Relaxed point defects in TiSnBa2O6 (Fm-3m)

Each is one defect in a periodic cell, named by the atoms that it adds and removes. Nearby atoms may have rearranged, and its site needn't be the most stable one. Unless it was free, the lattice is the bulk crystal's, which may come from another functional.

O in place of one Ti atom (Ba12O37Sn6Ti5, charge -1, atomic moments summing to 0.9 μB), loosely relaxed in r2SCAN:
60
Lattice="8.1241 4.062 -4.062 4.062 -8.1241 -4.062 -4.062 -4.062 -8.1241" pbc="T T T"
Ba 6.227 -6.229 -14.344
Ti 4.061 -8.129 -12.234
O 2.102 -8.049 -12.187
O 4.085 -6.174 -12.19
Sn 4.081 -4.167 -12.19
O 6.175 -4.141 -12.214
O 4.078 -2.226 -12.207
O 6.019 -8.154 -12.139
O 8.156 -6.006 -12.108
Ti 8.085 -4.095 -12.146
Ba 2.173 -1.889 -10.299
Ba 1.919 -10.2 -10.191
O 4.031 -8.145 -10.249
Ba 6.093 -6.101 -10.156
O -0.022 -4.057 -10.176
O 8.03 -4.022 -10.226
Ba 5.995 -1.966 -10.222
O 0.036 -8.066 -10.064
Ba 2.028 -6.101 -10.136
O 4.086 -4.159 -10.078
O 4.109 0.013 -10.003
Sn 4.058 -8.137 -8.256
O -2.264 -4.051 -8.3
O 10.014 -4.06 -8.18
Sn 8.067 -4.046 -8.151
O -0.058 -2.027 -8.15
O 8.05 -1.944 -8.166
O 8.058 -6.177 -8.125
O -0.06 -6.069 -8.125
Sn 0.148 -4.054 -8.139
O 2.141 -4.064 -8.126
O 6.039 -4.067 -8.121
Ti 4.075 -4.016 -8.112
O 4.083 -2.105 -8.094
Sn 4.071 0.017 -8.054
Ti 8.082 -0.035 -8.079
O 2.03 -8.089 -8.021
O 4.08 -6.116 -8.043
O 6.159 0.033 -8.034
O 4.069 -3.998 -6.162
O 8.146 -0.094 -6.165
Ba 6.081 -6.018 -6.087
O -0.082 -4.014 -6.111
Ba 2.017 -2.033 -6.081
Ba 6.089 -2.022 -6.081
Ba 2.075 -6.134 -5.988
O 8.085 -4.064 -6.04
O 4.045 -0.007 -6.019
Ba 6.148 2.078 -5.988
O 4.247 -8.125 -5.841
O 4.074 -5.925 -4.069
O 1.936 -4.006 -4.094
Sn 4.061 -3.984 -4.059
O -0.025 -2.024 -3.982
O 4.028 -1.967 -4.045
O 6.005 -0.064 -4.044
O 2.037 -0.03 -4.04
Ti 4.061 0.023 -4.024
Ba 2.023 -2.124 -2.026
O 0.435 -0.009 -0.43

O in place of one Ti atom (Ba12O37Sn6Ti5, charge -3, atomic moments summing to 0.9 μB), loosely relaxed in r2SCAN:
60
Lattice="8.1241 4.062 -4.062 4.062 -8.1241 -4.062 -4.062 -4.062 -8.1241" pbc="T T T"
Ba 6.234 -6.039 -14.177
Ti 4.071 -8.165 -12.231
O 2.104 -8.066 -12.167
O 4.101 -6.156 -12.191
Sn 4.087 -4.145 -12.2
O 4.089 -2.2 -12.184
O 6.028 -8.11 -12.137
O 8.155 -6.021 -12.119
O 6.196 -4.091 -12.123
Ba 1.893 -10.296 -10.285
Ba 5.982 -1.9 -10.279
O 4.064 -8.125 -10.24
Ba 2.04 -6.109 -10.166
Ba 6.113 -6.088 -10.165
O 0.075 -4.058 -10.242
O 8.218 -4.065 -10.151
Ba 2.17 -1.983 -10.208
O -0.01 -8.039 -10.064
O 4.046 -4.113 -10.097
O 4.053 -0.001 -10.018
O 11.028 -4.36 -8.504
Sn 4.059 -8.152 -8.237
O 1.982 -8.147 -8.196
O 4.042 -6.035 -8.183
O 5.992 -4.092 -8.151
Ti 0.044 -8.097 -8.118
O 0.097 -6.158 -8.091
O 8.18 -6.124 -8.129
O -1.867 -4.068 -8.142
Sn 0.084 -4.075 -8.121
O 2.097 -4.06 -8.133
Ti 4.051 -4.076 -8.132
Sn 7.983 -4.065 -8.128
O 4.06 -2.109 -8.085
O 0.071 -1.963 -8.139
O 8.1 -2.009 -8.134
Sn 4.079 0.001 -8.075
O 6.183 -0.025 -8.091
O 10 -3.854 -7.752
O 4.138 -8.134 -6.3
O 4.059 -4.024 -6.164
O 8.166 -0.066 -6.164
Ba 6.189 1.986 -6.157
Ba 2.042 -2.041 -6.091
Ba 6.102 -2.038 -6.109
O 4.098 0 -6.057
Ba 2.163 -6.16 -6.023
Ba 5.955 -6.225 -5.962
O 0.093 -4.1 -6.039
O 8.053 -4.075 -6.048
O -0.008 -2.118 -4.154
O 2.136 0.016 -4.154
Ti 0.027 -4.082 -4.094
O 1.969 -3.998 -4.051
O 4.052 -1.968 -4.073
O 6.041 -0.075 -4.101
O 4.042 -5.935 -4.045
Sn 4.052 -3.987 -4.044
Ti 4.08 0.023 -4.035
Ba 1.911 -1.922 -1.921

O in place of one Ti atom (Ba12O37Sn6Ti5, charge +1, atomic moments summing to 2.6 μB), loosely relaxed in r2SCAN:
60
Lattice="8.1241 4.062 -4.062 4.062 -8.1241 -4.062 -4.062 -4.062 -8.1241" pbc="T T T"
Ba 6.135 -6.161 -14.237
O 0.445 -11.753 -12.23
Ti 4.07 -8.162 -12.201
O 2.047 -8.143 -12.178
O 4.05 -6.173 -12.188
Sn 4.065 -4.135 -12.182
O 6.153 -4.125 -12.213
Ti 8.094 -4.07 -12.181
O 4.052 -2.142 -12.184
O 6.01 -8.147 -12.123
O 8.151 -6.054 -12.137
O -0.026 -8.187 -10.158
O 4.028 -8.147 -10.225
Ba 2.021 -6.098 -10.153
Ba 6.081 -6.108 -10.17
O 8.077 -4.062 -10.245
O -0.055 -4.036 -10.159
Ba 6.034 -1.984 -10.197
Ba 2.109 -1.93 -10.24
Ba 2.037 -10.155 -10.08
O 4.082 -4.074 -10.089
O 4.072 0.048 -9.978
O 1.933 -8.097 -8.184
Sn 4.047 -8.117 -8.207
O -0.081 -6.085 -8.155
O 4.065 -6.027 -8.184
Ti 4.072 -4.079 -8.162
O 8.113 -6.141 -8.131
O 2.137 -4.059 -8.127
O 6.034 -4.062 -8.128
Sn 8.053 -4.064 -8.148
Sn 0.145 -4.044 -8.132
O 10.054 -3.964 -8.13
O -2.258 -3.903 -8.115
O 4.083 -2.103 -8.06
O -0.023 -2.01 -8.128
O 8.081 -1.987 -8.147
O 6.18 -0.012 -8.051
Ti 8.108 -0.017 -8.105
Sn 4.068 -0.027 -8.006
O 4.016 -8.158 -6.243
Ba 6.084 -6.087 -6.155
O 8.148 -0.042 -6.158
Ba 2.07 -6.156 -6.077
O -0.052 -4.08 -6.104
O 4.075 -4.133 -6.083
Ba 2.032 -2.054 -6.085
Ba 6.099 -2.042 -6.083
O 8.104 -4.069 -6.044
O 4.07 0.004 -5.999
Ba 6.185 2.095 -6.03
O 2.024 -4.152 -4.087
Sn 4.063 -3.931 -4.061
O 0.026 -2.125 -4.115
O 2.079 0.003 -4.096
O 4.253 -6.343 -4.035
O 4.035 -1.933 -4.034
Ti 4.062 0.036 -4.042
O 6.024 -0.037 -4.03
Ba 1.932 -1.994 -1.989

O in place of one Sn atom (Ba12O37Sn5Ti6, charge -2), loosely relaxed in r2SCAN:
60
Lattice="8.1241 4.062 -4.062 4.062 -8.1241 -4.062 -4.062 -4.062 -8.1241" pbc="T T T"
Ba 6.087 -6.128 -14.241
Ti 4.049 -8.155 -12.225
O 2.061 -8.135 -12.243
O 6.099 -8.105 -12.246
O 4.089 -6.131 -12.233
O 8.23 -5.975 -12.182
Sn 4.058 -4.07 -12.178
O 6.146 -4.086 -12.179
Ti 7.985 -4.027 -12.189
O 4.106 -2.028 -12.094
O 4.105 -8.195 -10.463
Ba 2.051 -6.13 -10.186
O 0.051 -4.109 -10.196
O 8.123 -4.071 -10.225
Ba 2.013 -2.012 -10.178
Ba 2.126 -10.078 -10.104
O 0.02 -8.101 -10.087
Ba 5.976 -6.23 -10.069
O 4.065 -4.113 -10.082
Ba 6.1 -2.004 -10.141
O 4.104 -0.009 -10.11
O 3.519 -7.631 -8.152
O 8.186 -6.147 -8.165
Sn 8.101 -4.099 -8.152
O 0.015 -2.024 -8.219
O 2.074 -7.955 -8.082
O 3.861 -6.184 -8.099
O -0.015 -6.149 -8.123
O 5.975 -4.187 -8.139
Ti -4.04 -4.052 -8.092
Sn 0.012 -4.07 -8.13
O 2.086 -4.061 -8.128
O 10.204 -4.075 -8.085
Ti 4.011 -3.93 -8.105
O 4.068 -2.095 -8.104
O 8.093 -2.065 -8.144
O 6.142 -0.061 -8.107
Sn 4.083 0.057 -8.104
O -2.026 -4.058 -8.029
O 4.043 -4.104 -6.16
Ba 6.019 -6.198 -6.143
O 0.052 -4.11 -6.065
O 8.101 -4.094 -6.129
Ba 6.112 -2.033 -6.087
O 4.104 -0.005 -6.079
O 8.169 -0.033 -6.123
Ba 6.209 2.122 -6.142
Ba 2.044 -6.124 -6.042
Ba 1.927 -1.932 -5.999
O 4.131 -8.164 -5.788
O 2.014 -4.11 -4.05
Sn 4.066 -4.069 -4.06
Ti 0.005 -4.042 -4.059
O -0.012 -2.258 -4.075
O 4.093 -2.019 -4.089
O 2.262 0.009 -4.068
Ti 4.057 0.007 -4.072
O 6.102 -0.018 -4.076
O 4.086 -6.121 -3.994
Ba 1.927 -1.915 -2.14

O in place of one Sn atom (Ba12O37Sn5Ti6, charge -4), loosely relaxed in r2SCAN:
60
Lattice="8.1241 4.062 -4.062 4.062 -8.1241 -4.062 -4.062 -4.062 -8.1241" pbc="T T T"
Ba 6.092 -6.136 -14.241
O 6.098 -8.091 -12.281
O 2.095 -8.15 -12.211
Ti 4.082 -8.148 -12.208
O 4.058 -6.139 -12.234
O 8.167 -6.011 -12.185
Sn 4.037 -4.072 -12.195
O 6.064 -4.11 -12.24
Ti 7.949 -4.069 -12.189
O 4.103 -1.997 -12.166
O 4.201 -8.162 -10.446
Ba 2.111 -10.218 -10.224
O 0.074 -4.083 -10.2
O 7.904 -4.111 -10.185
Ba 2.049 -2.036 -10.162
O 4.104 0.024 -10.163
O 0.066 -8.125 -10.067
O 4.089 -4.041 -10.12
Ba 6.09 -2.021 -10.135
Ba 2.202 -6.281 -9.987
Ba 6.008 -6.219 -10.046
O 2.625 -8.529 -8.477
Sn 8.126 -4.087 -8.154
O 8.172 -2.051 -8.153
O 0.032 -2.03 -8.201
O -0.204 -6.129 -8.15
O 8.173 -6.136 -8.136
O 4.094 -5.865 -8.092
Sn 0.02 -4.095 -8.149
O 2.074 -4.064 -8.119
Ti 4.077 -4.077 -8.107
O 10.212 -4.076 -8.135
O -2.044 -4.047 -8.123
O 6.046 -4.018 -8.081
O 4.061 -2.023 -8.114
Sn 4.087 0.018 -8.123
O 6.166 -0.014 -8.139
O 1.679 -7.727 -7.752
Ba 6.242 2.191 -6.269
Ba 6.034 -6.188 -6.191
O 0.057 -4.126 -6.083
O 8.145 -4.084 -6.123
O 4.061 -4.013 -6.096
Ba 6.103 -2.038 -6.097
O 4.122 0.017 -6.075
O 8.125 -0.042 -6.142
Ba 2.139 -6.021 -6.018
Ba 1.987 -1.946 -6.025
O 4.098 -8.097 -5.876
Ti 0.027 -4.06 -4.06
O 0.154 -2.307 -4.098
O 2.294 -0.008 -4.066
Ti 4.094 0.002 -4.063
O 6.103 0.018 -4.079
O 4.101 -6.112 -4.014
O 2.066 -4.124 -3.996
Sn 4.111 -4.05 -4.028
O 4.143 -2.007 -4.047
Ba 1.963 -1.915 -2.151
Ti 0.029 -0.011 -0.033

O in place of one Sn atom (Ba12O37Sn5Ti6, charge -6), loosely relaxed in r2SCAN:
60
Lattice="8.1241 4.062 -4.062 4.062 -8.1241 -4.062 -4.062 -4.062 -8.1241" pbc="T T T"
Ba 6.096 -6.119 -14.286
O 6.076 -8.187 -12.459
Ti 4.136 -8.196 -12.25
O 6.028 -3.993 -12.283
O 2.105 -8.159 -12.176
O 4.078 -6.173 -12.18
O 7.749 -6.105 -12.2
Sn 4.067 -4.096 -12.159
Ti 7.976 -4.149 -12.093
O 4.064 -2.015 -12.112
O 4.441 -8.417 -10.553
Ba 1.956 -5.999 -10.247
O 0.009 -4.078 -10.184
Ba 2.058 -2.039 -10.174
O 4.096 -0.002 -10.191
O 0.021 -8.141 -10.087
O 4.092 -4.052 -10.08
O 7.681 -4.099 -10.143
Ba 6.097 -1.968 -10.131
Ba 5.815 -6.292 -9.969
Ba 2.329 -9.709 -9.805
O 3.048 -7.396 -8.863
O 0.029 -2.075 -8.304
O 10.191 -4.1 -8.178
Sn 8.115 -4.045 -8.184
O 8.182 -2.001 -8.174
O 0.01 -6.157 -8.079
O 8.123 -6.132 -8.121
O -2.019 -4.107 -8.084
Sn 0.035 -4.097 -8.092
O 2.106 -4.076 -8.101
Ti -3.996 -4.043 -8.122
Ti 4.145 -3.999 -8.068
O 4.045 -1.973 -8.09
Sn 4.059 0.048 -8.146
O 6.133 0.033 -8.103
O 6.076 -3.772 -8.038
O 4.449 -5.699 -7.863
O 1.495 -8.58 -7.614
Ba 2.337 -6.418 -6.524
O 8.121 -4.072 -6.158
Ba 6.128 -6.167 -6.054
Ba 6.116 -2.019 -6.083
O 8.113 -0.108 -6.118
O 4.071 0.016 -6.058
O 0.034 -4.023 -6.047
O 4.083 -3.924 -6.048
Ba 2.073 -2.079 -6.019
Ba 6.244 1.935 -6.008
O 4.174 -8.205 -5.851
O 4.09 -6.146 -4.072
Ti 0.064 -4.07 -4.087
O 4.089 -2.004 -4.068
Ti 4.008 0.011 -4.07
O 6.104 0.023 -4.075
O 2.045 -4.092 -4.01
Sn 4.098 -4.096 -4.023
O 0.098 -2.279 -3.961
O 2.245 -0.041 -4.038
Ba 1.969 -1.971 -2.094

O in place of one Sn atom (Ba12O37Sn5Ti6, charge -1, atomic moments summing to 0.9 μB), loosely relaxed in r2SCAN:
60
Lattice="8.1241 4.062 -4.062 4.062 -8.1241 -4.062 -4.062 -4.062 -8.1241" pbc="T T T"
Ba 6.064 -6.133 -14.254
O 2.055 -8.143 -12.252
Ti 0.013 -12.172 -12.165
Ti 4.051 -8.143 -12.205
O 6.087 -8.098 -12.22
O 4.082 -6.123 -12.232
O 8.213 -5.958 -12.18
Sn 4.027 -4.069 -12.179
O 6.108 -4.075 -12.172
Ti 7.905 -4.029 -12.195
O 4.101 -2.027 -12.106
O 4.042 -8.134 -10.43
Ba 2.018 -6.097 -10.231
O 0.045 -4.095 -10.189
O 8.153 -4.063 -10.248
Ba 2.007 -2.005 -10.182
Ba 2.119 -10.12 -10.142
O 0.049 -8.105 -10.06
Ba 6.011 -6.213 -10.095
O 4.064 -4.133 -10.065
Ba 6.097 -1.979 -10.139
O 4.088 0.002 -10.12
O 8.164 -6.134 -8.166
O 8.091 -2.066 -8.151
O 0.038 -2.022 -8.183
O 2.282 -7.972 -8.116
O 3.632 -7.717 -8.119
O 3.894 -6.368 -8.115
O 0.024 -6.173 -8.124
O 5.972 -4.165 -8.149
O -2.028 -4.073 -8.062
Sn 0.023 -4.077 -8.127
O 2.113 -4.111 -8.128
Sn 8.104 -4.091 -8.147
O 10.2 -4.076 -8.083
Ti 4.022 -3.865 -8.105
O 4.051 -2.065 -8.1
O 6.133 -0.051 -8.112
Sn 4.078 0.079 -8.108
O 4.044 -4.133 -6.186
Ba 6.059 -6.176 -6.108
O 0.049 -4.114 -6.071
O 8.097 -4.098 -6.112
Ba 6.126 -2.028 -6.081
O 4.102 0.006 -6.082
O 8.155 -0.026 -6.122
Ba 6.183 2.077 -6.105
Ba 2.024 -6.092 -6.014
Ba 1.913 -1.931 -5.992
O 4.082 -8.132 -5.81
Sn 4.066 -4.072 -4.061
Ti -0.005 -4.038 -4.052
O -0.022 -2.266 -4.071
O 4.087 -2.026 -4.095
O 2.262 0.018 -4.068
Ti 4.043 0.013 -4.077
O 6.081 -0.004 -4.071
O 4.084 -6.121 -3.99
O 2.02 -4.105 -4.044
Ba 1.926 -1.907 -2.145

O in place of one Sn atom (Ba12O37Sn5Ti6, charge -3, atomic moments summing to 0.9 μB), loosely relaxed in r2SCAN:
60
Lattice="8.1241 4.062 -4.062 4.062 -8.1241 -4.062 -4.062 -4.062 -8.1241" pbc="T T T"
Ba 6.08 -6.141 -14.249
O 2.079 -8.144 -12.235
Ti 4.056 -8.147 -12.205
O 6.081 -8.084 -12.233
O 4.063 -6.128 -12.229
O 8.196 -6.004 -12.189
Sn 4.038 -4.072 -12.194
O 6.097 -4.099 -12.222
Ti 7.946 -4.07 -12.191
O 4.104 -2.008 -12.168
O 4.103 -8.14 -10.43
Ba 2.095 -10.212 -10.214
O 0.057 -4.088 -10.196
O 8.058 -4.087 -10.221
Ba 2.05 -2.03 -10.151
O 4.091 0.024 -10.155
O 0.081 -8.128 -10.065
Ba 2.125 -6.13 -10.115
O 4.09 -4.04 -10.135
Ba 6.076 -2.017 -10.124
Ba 5.979 -6.219 -10.038
O 2.896 -8.461 -8.427
O 0.011 -2.022 -8.19
O 8.161 -2.048 -8.155
O -0.063 -6.161 -8.137
O 8.173 -6.131 -8.15
O 4.057 -5.856 -8.113
O -2.035 -4.074 -8.106
Sn 0.019 -4.089 -8.144
Ti 4.059 -4.08 -8.107
Sn 8.128 -4.083 -8.148
O 10.211 -4.083 -8.113
O 2.067 -4.038 -8.13
O 6.059 -4.037 -8.128
O 4.06 -2.026 -8.113
Sn 4.078 0.011 -8.12
O 6.159 -0.028 -8.129
O 1.844 -7.828 -7.858
Ba 6.017 -6.183 -6.19
O 0.045 -4.122 -6.08
O 8.137 -4.086 -6.112
O 4.057 -4.015 -6.107
Ba 6.099 -2.044 -6.108
O 4.122 0.025 -6.072
O 8.136 -0.042 -6.129
Ba 6.175 2.066 -6.134
Ba 2.124 -6.035 -6.035
Ba 1.967 -1.955 -6.027
O 4.076 -8.117 -5.864
Ti 0.007 -4.064 -4.061
O 0.079 -2.301 -4.07
O 2.278 -0.009 -4.073
Ti 4.065 0 -4.065
O 6.093 0.014 -4.073
O 4.1 -6.114 -4.015
O 2.049 -4.103 -4.007
Sn 4.094 -4.052 -4.04
O 4.132 -2.005 -4.043
Ba 1.946 -1.913 -2.157
Ti 0.013 -0.013 -0.034

O in place of one Sn atom (Ba12O37Sn5Ti6, charge -5, atomic moments summing to 0.9 μB), loosely relaxed in r2SCAN:
60
Lattice="8.1241 4.062 -4.062 4.062 -8.1241 -4.062 -4.062 -4.062 -8.1241" pbc="T T T"
Ba 6.101 -6.124 -14.263
O 6.072 -8.205 -12.347
O 6.053 -4.013 -12.252
Ti 4.109 -8.161 -12.213
O 2.096 -8.136 -12.197
O 4.087 -6.147 -12.211
O 7.806 -6.105 -12.2
Sn 4.075 -4.073 -12.179
Ti 7.996 -4.105 -12.142
O 4.074 -2.001 -12.133
O 4.31 -8.237 -10.472
Ba 2.044 -6.023 -10.223
O 0.052 -4.087 -10.183
Ba 2.055 -2.022 -10.163
O 4.089 0.004 -10.178
O 0.04 -8.129 -10.091
O 7.772 -4.07 -10.143
O 4.095 -4.031 -10.104
Ba 6.1 -1.988 -10.129
Ba 5.983 -6.21 -10.046
Ba 2.24 -9.882 -9.906
O 2.86 -7.632 -8.636
Sn 8.129 -4.053 -8.16
O 10.206 -4.076 -8.163
O 0.002 -2.045 -8.218
O 8.163 -2.013 -8.151
O 0.031 -6.158 -8.11
O 8.16 -6.134 -8.124
O -2.016 -4.102 -8.08
Sn 0.032 -4.087 -8.107
O 2.096 -4.056 -8.121
Ti -3.994 -4.043 -8.126
Ti 4.112 -4.037 -8.092
O 4.073 -1.996 -8.098
Sn 4.067 0.032 -8.138
O 6.145 0.025 -8.121
O 4.313 -5.778 -8.023
O 6.071 -3.895 -8.032
O 1.532 -8.561 -7.65
Ba 2.245 -6.335 -6.367
Ba 6.087 -6.159 -6.129
O 0.056 -4.07 -6.058
O 8.144 -4.079 -6.131
O 4.056 -3.984 -6.079
Ba 6.115 -2.029 -6.104
O 8.128 -0.073 -6.131
O 4.105 0.007 -6.056
Ba 2.027 -1.997 -6.028
Ba 6.238 1.955 -6.024
O 4.159 -8.154 -5.855
Ti 0.069 -4.066 -4.088
Ti 4.042 0.007 -4.07
O 6.115 0.008 -4.067
O 4.11 -6.133 -4.045
O 2.047 -4.101 -4.018
Sn 4.095 -4.083 -4.037
O 0.089 -2.274 -4.025
O 4.122 -2.006 -4.049
O 2.27 -0.021 -4.05
Ba 1.955 -1.944 -2.119

Ba in place of one O atom (Ba13O35Sn6Ti6, charge +2), loosely relaxed in r2SCAN:
60
Lattice="8.1241 4.062 -4.062 4.062 -8.1241 -4.062 -4.062 -4.062 -8.1241" pbc="T T T"
Ba 6.041 -6.057 -14.151
O 6.048 -8.181 -12.227
O 2.083 -8.145 -12.17
Ti 4.067 -8.149 -12.189
O 4.049 -6.135 -12.173
O 8.109 -6.087 -12.207
Sn 4.061 -4.056 -12.18
O 6.124 -4.081 -12.198
Ti 8.083 -4.042 -12.156
O 4.07 -1.918 -12.178
O -0.091 -4.069 -10.262
O 4.071 -0.019 -10.281
O 4.081 -8.116 -10.182
Ba 2.082 -6.152 -10.214
Ba 6.095 -6.162 -10.208
O 8.089 -4.085 -10.201
Ba 2.037 -2.041 -10.155
O 0.013 -8.168 -10.129
O 4.123 -4.062 -10.113
Ba 6.11 -2.217 -9.982
Ba 2.061 -9.951 -9.938
O 9.965 -4.049 -8.156
Ti 8.083 -0.039 -8.156
O 2.009 -8.084 -8.068
Sn 4.095 -8.115 -8.083
O -0.12 -6.231 -8.134
O 8.113 -6.143 -8.138
O 4.122 -6.05 -8.107
Ba -2.091 -4.091 -8.119
Sn 0.503 -4.051 -8.137
Ti 4.189 -4.076 -8.123
O 6.064 -4.076 -8.125
Sn 8.025 -4.075 -8.121
Ti 11.692 -4.069 -8.126
O 2.368 -4.029 -8.123
O 4.136 -2.08 -8.138
O 8.091 -1.997 -8.114
O -0.09 -1.941 -8.126
Sn 4.062 -0.018 -8.143
O 6.129 0.003 -8.123
Ba 6.147 -5.938 -6.258
Ba 2.025 -6.09 -6.107
O 4.135 -4.092 -6.143
O 8.114 -4.061 -6.054
O 4.052 -0.023 -6.064
O 8.109 0.008 -6.114
Ba 6.041 1.954 -6.141
O 4.096 -8.127 -5.965
O -0.111 -4.065 -5.973
Ba 2.089 -1.981 -6.042
Ba 6.094 -1.989 -6.036
O 4.095 -6.235 -4.071
O 2.01 -4.133 -4.117
Sn 4.096 -4.115 -4.082
O 4.082 -2.016 -4.081
O 2.08 -0.023 -4.052
O 0.013 -2.069 -4.033
Ti 4.068 -0.003 -4.046
O 6.049 0.031 -4.018
Ba 2.062 -2.265 -2.251

Ba in place of one O atom (Ba13O35Sn6Ti6, charge +4), loosely relaxed in r2SCAN:
60
Lattice="8.1241 4.062 -4.062 4.062 -8.1241 -4.062 -4.062 -4.062 -8.1241" pbc="T T T"
Ba 6.03 -6.016 -14.143
O 2.124 -8.125 -12.177
Ti 4.075 -8.078 -12.178
O 6.069 -8.135 -12.217
O 4.119 -6.102 -12.192
O 8.052 -6.003 -12.203
Sn 4.051 -4.015 -12.162
O 6.122 -3.741 -12.228
O 3.853 -1.931 -12.181
O 4.133 -0.007 -10.312
O 4.092 -8.098 -10.201
Ba 2.057 -6.124 -10.188
Ba 6.088 -6.129 -10.17
O 8.085 -4.069 -10.186
Ba 2.053 -10.04 -10.08
O -0.004 -8.14 -10.143
O -0.132 -4.088 -10.056
O 4.122 -4.086 -10.082
Ba 2.076 -2.018 -10.14
Ba 6.062 -2.286 -9.719
Ba -2.102 -4.875 -8.187
O 6.122 0.038 -8.151
Ti -0.007 -8.096 -8.111
O 1.985 -8.129 -8.095
Sn 4.078 -8.135 -8.111
O 8.18 -6.154 -8.082
O 0.1 -6.054 -8.134
O 4.079 -6.078 -8.082
Ti 4.147 -4.165 -8.055
Sn 8.048 -4.108 -8.075
O 2.306 -4.008 -8.09
Sn 0.438 -3.936 -8.118
O 10.013 -3.886 -8.122
Ti 11.728 -3.918 -8.126
O -0.038 -1.996 -8.101
O 4.116 -2.045 -8.06
O 8.055 -1.988 -8.096
Ti 8.033 -0.053 -8.138
Sn 4.053 0.017 -8.148
O 6.06 -4.165 -8.032
O -0.202 -4.118 -6.192
O 8.105 0.013 -6.181
Ba 1.978 -6.076 -6.138
Ba 6.153 -6.064 -6.127
O 4.132 -4.114 -6.132
Ba 2.112 -1.951 -6.103
Ba 6.062 2.004 -6.141
O 4.114 -8.162 -5.956
O 8.146 -4.063 -6.025
Ba 6.094 -2.008 -6.015
O 4.08 0.041 -6.026
O 1.994 -4.184 -4.206
O 4.178 -6.21 -4.079
Sn 4.126 -4.11 -4.101
O 0.003 -2.101 -4.137
O 4.097 -2.003 -4.11
Ti 4.09 0.02 -4.107
O 2.099 -0.011 -4.043
O 6.033 -0.018 -3.998
Ba 2.059 -2.312 -2.545

Ba in place of one O atom (Ba13O35Sn6Ti6, charge +3, atomic moments summing to 1 μB), loosely relaxed in r2SCAN:
60
Lattice="8.1241 4.062 -4.062 4.062 -8.1241 -4.062 -4.062 -4.062 -8.1241" pbc="T T T"
Ba 6.041 -6.052 -14.151
O 2.102 -8.183 -12.164
O 6.048 -8.173 -12.222
Ti 4.068 -8.139 -12.187
O 4.066 -6.148 -12.182
O 8.106 -6.056 -12.198
Sn 4.058 -4.048 -12.184
O 6.134 -4.023 -12.211
Ti 8.088 -4.043 -12.157
O 4.057 -1.917 -12.182
O 4.059 -0.015 -10.28
O 4.092 -8.129 -10.185
Ba 2.084 -6.153 -10.216
Ba 6.09 -6.159 -10.203
O -0.042 -4.077 -10.161
O 8.078 -4.072 -10.211
O 0.013 -8.148 -10.119
O 4.111 -4.066 -10.116
Ba 2.023 -2.049 -10.148
Ba 6.095 -2.206 -9.99
Ba 2.064 -9.951 -9.946
O 9.948 -4.041 -8.157
O 6.135 0.016 -8.172
Ti 8.086 -0.04 -8.155
O 1.999 -8.089 -8.073
Sn 4.099 -8.119 -8.078
O 8.109 -6.15 -8.126
O -0.055 -6.119 -8.121
O 4.132 -6.058 -8.112
Ba -2.119 -4.078 -8.13
Sn 0.485 -4.07 -8.126
O 2.326 -4.081 -8.101
Ti 4.165 -4.074 -8.123
O 6.049 -4.07 -8.129
Sn 8.012 -4.074 -8.123
Ti 11.668 -4.078 -8.115
O 4.116 -2.079 -8.131
O -0.046 -2.036 -8.121
O 8.077 -1.986 -8.125
Sn 4.058 -0.012 -8.148
Ba 6.138 -5.937 -6.259
Ba 2.039 -6.096 -6.102
O -0.06 -4.078 -6.079
O 4.137 -4.086 -6.138
O 8.107 0.001 -6.142
Ba 6.042 1.956 -6.144
O 4.088 -8.135 -5.959
O 8.108 -4.071 -6.047
Ba 2.086 -1.981 -6.044
Ba 6.09 -1.994 -6.038
O 4.065 -0.014 -6.048
O 4.091 -6.239 -4.062
O 2 -4.128 -4.112
Sn 4.1 -4.119 -4.079
O 0.015 -2.079 -4.051
O 4.091 -2.013 -4.068
Ti 4.069 -0.009 -4.058
O 2.101 -0.031 -4.012
O 6.048 0.024 -4.026
Ba 2.064 -2.256 -2.251

Ba in place of one O atom (Ba13O35Sn6Ti6, charge +1, atomic moments summing to 0.8 μB), loosely relaxed in r2SCAN:
60
Lattice="8.1241 4.062 -4.062 4.062 -8.1241 -4.062 -4.062 -4.062 -8.1241" pbc="T T T"
Ba 6.03 -6.097 -14.145
O 6.036 -8.19 -12.253
Ti 4.061 -8.223 -12.21
O 2.021 -8.132 -12.23
O 4.026 -6.156 -12.18
O 8.095 -6.13 -12.198
Sn 4.024 -4.095 -12.179
Ti 8.032 -4.061 -12.171
O 4.155 -1.957 -12.187
O 6.061 -4.235 -12.147
Ba 2.081 -6.264 -10.359
Ba 1.904 -2.003 -10.27
O 4.175 -0.044 -10.271
O 4.052 -8.127 -10.18
Ba 6.049 -6.158 -10.183
O 0.016 -4.091 -10.241
O 8.114 -4.101 -10.19
O -0.026 -8.201 -10.125
O 3.956 -4.05 -10.098
Ba 6.086 -2.23 -10.056
Ba 2.001 -9.966 -9.934
O -0.41 -6.34 -8.175
O 6.017 -4.119 -8.184
Ba -1.617 -3.982 -8.169
Ti 8.054 -0.055 -8.18
O 6.172 0.083 -8.151
O 1.951 -8.073 -8.072
Sn 4.042 -8.086 -8.072
O 8.09 -6.141 -8.147
O 4.007 -6.039 -8.108
Sn 1.09 -4.464 -8.108
Sn 8.028 -4.082 -8.139
O 10.082 -4.085 -8.106
Ti 11.875 -4.137 -8.073
Ti 4.045 -3.946 -8.128
O 2.409 -2.998 -8.102
O 4.513 -2.012 -8.093
O 8.079 -2.015 -8.118
O -0.187 -1.904 -8.142
Sn 4.055 -0.049 -8.121
Ba 6.029 -5.889 -6.31
O 3.999 -4.099 -6.156
O 8.084 -4.052 -6.087
O 8.098 -0.014 -6.125
Ba 6.027 1.952 -6.133
O 4.147 -8.152 -5.954
O 0.002 -4.109 -6.023
Ba 6.096 -2.007 -6.033
O 4.02 -0.018 -6.049
Ba 2.076 -6.251 -5.904
Ba 1.975 -1.929 -5.927
O 4.156 -6.241 -4.053
O 1.99 -4.15 -4.063
Sn 4.048 -4.121 -4.085
O 4.029 -2.014 -4.068
O 6.026 0.03 -4.084
O -0.023 -2.047 -4.034
O 2.057 0.026 -3.982
Ti 4.035 -0.023 -4.022
Ba 1.977 -2.269 -2.208
